Relaxed structures from a DFT study of these cases:
- Au (Fm-3m)
- pseudomorphic Au on Ru(0001)

They can include metastable forms and reference structures, such as a clean host or a free molecule. Learned potentials proposed many of the starting structures, and made any amorphous part.

Whole layers (AuRu8), relaxed in r2SCAN+rVV10 with the first 2 atoms held:
9
Lattice="2.6966 0 0 1.3483 2.3353 0 0 0 36.9" pbc="T T F"
Ru 0 0 2
Ru 2.697 1.557 4.127
Ru 0 0 6.243
Ru 2.697 1.557 8.381
Ru 0 0 10.502
Ru 2.697 1.557 12.638
Ru 0 0 14.776
Ru 2.697 1.557 16.814
Au 1.348 2.335 19.256

Whole layers (AuRu8), relaxed in r2SCAN+rVV10 with the first 2 atoms held:
9
Lattice="2.6966 0 0 1.3483 2.3353 0 0 0 36.9" pbc="T T F"
Ru 0 0 2
Ru 2.697 1.557 4.127
Ru 1.348 2.332 6.244
Ru 2.697 1.55 8.383
Ru 1.348 2.325 10.504
Ru 2.697 1.543 12.643
Ru 1.348 2.319 14.777
Ru 2.697 1.54 16.815
Au 1.348 0.758 19.27

Whole layers (AuRu8), relaxed in PBEsol with the first 2 atoms held:
9
Lattice="2.6911 0 0 1.3456 2.3306 0 0 0 36.8247" pbc="T T F"
Ru 0 0 1.996
Ru 2.691 1.554 4.118
Ru 1.346 2.329 6.232
Ru 2.691 1.551 8.368
Ru 1.346 2.326 10.486
Ru 2.691 1.548 12.623
Ru 1.346 2.324 14.753
Ru 2.691 1.546 16.792
Au 1.346 0.764 19.221

Whole layers (AuRu8), relaxed in rev-vdW-DF2 with the first 2 atoms held:
9
Lattice="2.7103 0 0 1.3552 2.3472 0 0 0 37.0874" pbc="T T F"
Ru 0 0 2.01
Ru 2.71 1.565 4.148
Ru 2.71 0.002 6.276
Ru 2.71 1.569 8.427
Ru 2.71 0.005 10.559
Ru 2.71 1.572 12.71
Ru 2.71 0.008 14.855
Ru 2.71 1.574 16.907
Au 1.355 0.795 19.37

Whole layers (AuRu8), relaxed in RPBE with the first 2 atoms held:
9
Lattice="2.7344 0 0 1.3672 2.3681 0 0 0 37.4173" pbc="T T F"
Ru 0 0 2.028
Ru 2.734 1.579 4.184
Ru 1.367 2.367 6.331
Ru 2.734 1.577 8.499
Ru 1.367 2.365 10.649
Ru 2.734 1.575 12.818
Ru 1.367 2.363 14.984
Ru 2.734 1.573 17.047
Au 1.367 0.782 19.559

Whole layers (Au2Ru8), relaxed in r2SCAN+rVV10 with the first 2 atoms held:
10
Lattice="2.6966 0 0 1.3483 2.3353 0 0 0 36.9" pbc="T T F"
Ru 0 0 2
Ru 2.697 1.557 4.127
Ru 1.348 2.335 6.244
Ru 2.697 1.556 8.382
Ru 1.348 2.333 10.504
Ru 2.697 1.554 12.645
Ru 1.348 2.331 14.776
Ru 2.697 1.552 16.817
Au 1.348 0.768 19.254
Au 2.697 1.469 21.963

Whole layers (Au2Ru8), relaxed in r2SCAN+rVV10 with the first 2 atoms held:
10
Lattice="2.6966 0 0 1.3483 2.3353 0 0 0 36.9" pbc="T T F"
Ru 0 0 2
Ru 2.697 1.557 4.127
Ru 0 0 6.244
Ru 2.697 1.558 8.382
Ru 2.697 0.001 10.503
Ru 2.697 1.558 12.645
Ru 2.697 0.002 14.775
Ru 2.697 1.559 16.817
Au 1.348 0.781 19.25
Au 2.697 0.015 21.948

Whole layers (Au2Ru8), relaxed in PBEsol with the first 2 atoms held:
10
Lattice="2.6911 0 0 1.3456 2.3306 0 0 0 36.8247" pbc="T T F"
Ru 0 0 1.996
Ru 2.691 1.554 4.118
Ru 2.691 0.003 6.233
Ru 2.691 1.56 8.368
Ru 2.691 0.009 10.487
Ru 2.691 1.565 12.627
Ru 2.691 0.013 14.753
Ru 2.691 1.568 16.797
Au 1.346 0.801 19.211
Au 2.691 0.047 21.855

Whole layers (Au2Ru8), relaxed in rev-vdW-DF2 with the first 2 atoms held:
10
Lattice="2.7103 0 0 1.3552 2.3472 0 0 0 37.0874" pbc="T T F"
Ru 0 0 2.01
Ru 2.71 1.565 4.148
Ru 0 0 6.277
Ru 2.71 1.566 8.427
Ru 2.71 0.001 10.559
Ru 2.71 1.566 12.713
Ru 2.71 0.002 14.855
Ru 2.71 1.567 16.909
Au 1.355 0.785 19.355
Au 2.71 0.016 22.067

Whole layers (Au2Ru8), relaxed in RPBE with the first 2 atoms held:
10
Lattice="2.7344 0 0 1.3672 2.3681 0 0 0 37.4173" pbc="T T F"
Ru 0 0 2.028
Ru 2.734 1.579 4.184
Ru 1.367 2.365 6.33
Ru 2.734 1.573 8.498
Ru 1.367 2.359 10.648
Ru 2.734 1.567 12.819
Ru 1.367 2.354 14.981
Ru 2.734 1.563 17.047
Au 1.367 0.762 19.537
Au 1.367 2.355 22.394

Whole layers (Au3Ru8), relaxed in r2SCAN+rVV10 with the first 2 atoms held:
11
Lattice="2.6966 0 0 1.3483 2.3353 0 0 0 36.9" pbc="T T F"
Ru 0 0 2
Ru 2.697 1.557 4.127
Ru 2.697 0.001 6.244
Ru 2.697 1.559 8.382
Ru 2.697 0.003 10.503
Ru 2.697 1.56 12.646
Ru 2.697 0.004 14.774
Ru 2.697 1.561 16.82
Au 1.348 0.79 19.249
Au 2.697 0.078 21.878
Au 1.348 0.899 24.638

Whole layers (Au3Ru8), relaxed in r2SCAN+rVV10 with the first 2 atoms held:
11
Lattice="2.6966 0 0 1.3483 2.3353 0 0 0 36.9" pbc="T T F"
Ru 0 0 2
Ru 2.697 1.557 4.127
Ru 0 0 6.244
Ru 2.697 1.557 8.381
Ru 0 0 10.503
Ru 2.697 1.557 12.645
Ru 0 0 14.773
Ru 2.697 1.558 16.82
Au 1.348 0.773 19.249
Au 1.348 2.262 21.878
Au 2.697 1.383 24.643

Whole layers (Au3Ru8), relaxed in PBEsol with the first 2 atoms held:
11
Lattice="2.6911 0 0 1.3456 2.3306 0 0 0 36.8247" pbc="T T F"
Ru 0 0 1.996
Ru 2.691 1.554 4.118
Ru 0 0 6.233
Ru 2.691 1.553 8.368
Ru 1.345 2.33 10.487
Ru 2.691 1.553 12.628
Ru 1.345 2.33 14.752
Ru 2.691 1.553 16.801
Au 1.343 0.776 19.211
Au 4.008 2.313 21.802
Au 1.318 0.771 24.484

Whole layers (Au3Ru8), relaxed in rev-vdW-DF2 with the first 2 atoms held:
11
Lattice="2.7103 0 0 1.3552 2.3472 0 0 0 37.0874" pbc="T T F"
Ru 0 0 2.01
Ru 2.71 1.565 4.148
Ru 2.71 0.001 6.277
Ru 2.71 1.566 8.426
Ru 2.71 0.002 10.559
Ru 2.71 1.568 12.714
Ru 2.71 0.004 14.854
Ru 2.71 1.569 16.914
Au 1.355 0.794 19.356
Au 2.707 0.101 22.008
Au 1.349 0.924 24.785

Whole layers (Au3Ru8), relaxed in RPBE with the first 2 atoms held:
11
Lattice="2.7344 0 0 1.3672 2.3681 0 0 0 37.4173" pbc="T T F"
Ru 0 0 2.028
Ru 2.734 1.579 4.184
Ru 1.367 2.366 6.33
Ru 2.734 1.575 8.497
Ru 1.367 2.362 10.647
Ru 2.734 1.571 12.819
Ru 1.367 2.359 14.978
Ru 2.734 1.569 17.047
Au 1.367 0.779 19.532
Au 2.734 0.061 22.302
Au 1.367 1.457 25.419

Whole layers (Au3Ru8), relaxed in r2SCAN+rVV10 with the first 2 atoms held:
11
Lattice="2.6966 0 0 1.3483 2.3353 0 0 0 36.9" pbc="T T F"
Ru 0 0 2
Ru 2.697 1.557 4.127
Ru 0 0 6.244
Ru 2.697 1.557 8.382
Ru 0 0 10.503
Ru 2.697 1.557 12.646
Ru 1.348 2.335 14.775
Ru 2.697 1.556 16.821
Au 1.348 0.779 19.25
Au 2.697 0.03 21.88
Au 1.348 0.815 24.64

Whole layers (AuRu8, net moment 1.7 μB), relaxed in r2SCAN+rVV10 with the first 2 atoms held:
9
Lattice="2.6966 0 0 1.3483 2.3353 0 0 0 36.9" pbc="T T F"
Ru 0 0 2
Ru 2.697 1.557 4.127
Ru 0 0 6.241
Ru 2.697 1.557 8.374
Ru 0 0 10.519
Ru 2.697 1.558 12.643
Ru 2.697 0.002 14.697
Au 2.697 1.559 17.125
Ru 2.697 0.003 19.533

Whole layers (AuRu8, net moment 1.6 μB), relaxed in r2SCAN+rVV10 with the first 2 atoms held:
9
Lattice="2.6966 0 0 1.3483 2.3353 0 0 0 36.9" pbc="T T F"
Ru 0 0 2
Ru 2.697 1.557 4.127
Ru 1.348 2.335 6.241
Ru 2.697 1.555 8.375
Ru 1.348 2.333 10.519
Ru 2.697 1.554 12.641
Ru 1.348 2.332 14.697
Au 2.697 1.552 17.112
Ru 1.348 0.774 19.502

Whole layers (AuRu8, net moment 0.2 μB), relaxed in PBEsol with the first 2 atoms held:
9
Lattice="2.6911 0 0 1.3456 2.3306 0 0 0 36.8247" pbc="T T F"
Ru 0 0 1.996
Ru 2.691 1.554 4.118
Ru 0 0 6.23
Ru 2.691 1.554 8.361
Ru 0 0 10.501
Ru 2.691 1.554 12.621
Ru 0 0 14.677
Au 2.691 1.554 17.062
Ru 1.346 0.777 19.389

Whole layers (AuRu8, net moment 0.5 μB), relaxed in rev-vdW-DF2 with the first 2 atoms held:
9
Lattice="2.7103 0 0 1.3552 2.3472 0 0 0 37.0874" pbc="T T F"
Ru 0 0 2.01
Ru 2.71 1.565 4.148
Ru 2.71 0.001 6.273
Ru 2.71 1.567 8.419
Ru 2.71 0.003 10.573
Ru 2.71 1.568 12.707
Ru 2.71 0.004 14.775
Au 2.71 1.572 17.19
Ru 1.355 0.79 19.552

Whole layers (AuRu8, net moment 1.1 μB), relaxed in RPBE with the first 2 atoms held:
9
Lattice="2.7344 0 0 1.3672 2.3681 0 0 0 37.4173" pbc="T T F"
Ru 0 0 2.028
Ru 2.734 1.579 4.184
Ru 2.734 0.001 6.327
Ru 2.734 1.58 8.491
Ru 2.734 0.002 10.664
Ru 2.734 1.581 12.818
Ru 2.734 0.003 14.899
Au 2.734 1.583 17.364
Ru 1.367 0.794 19.778
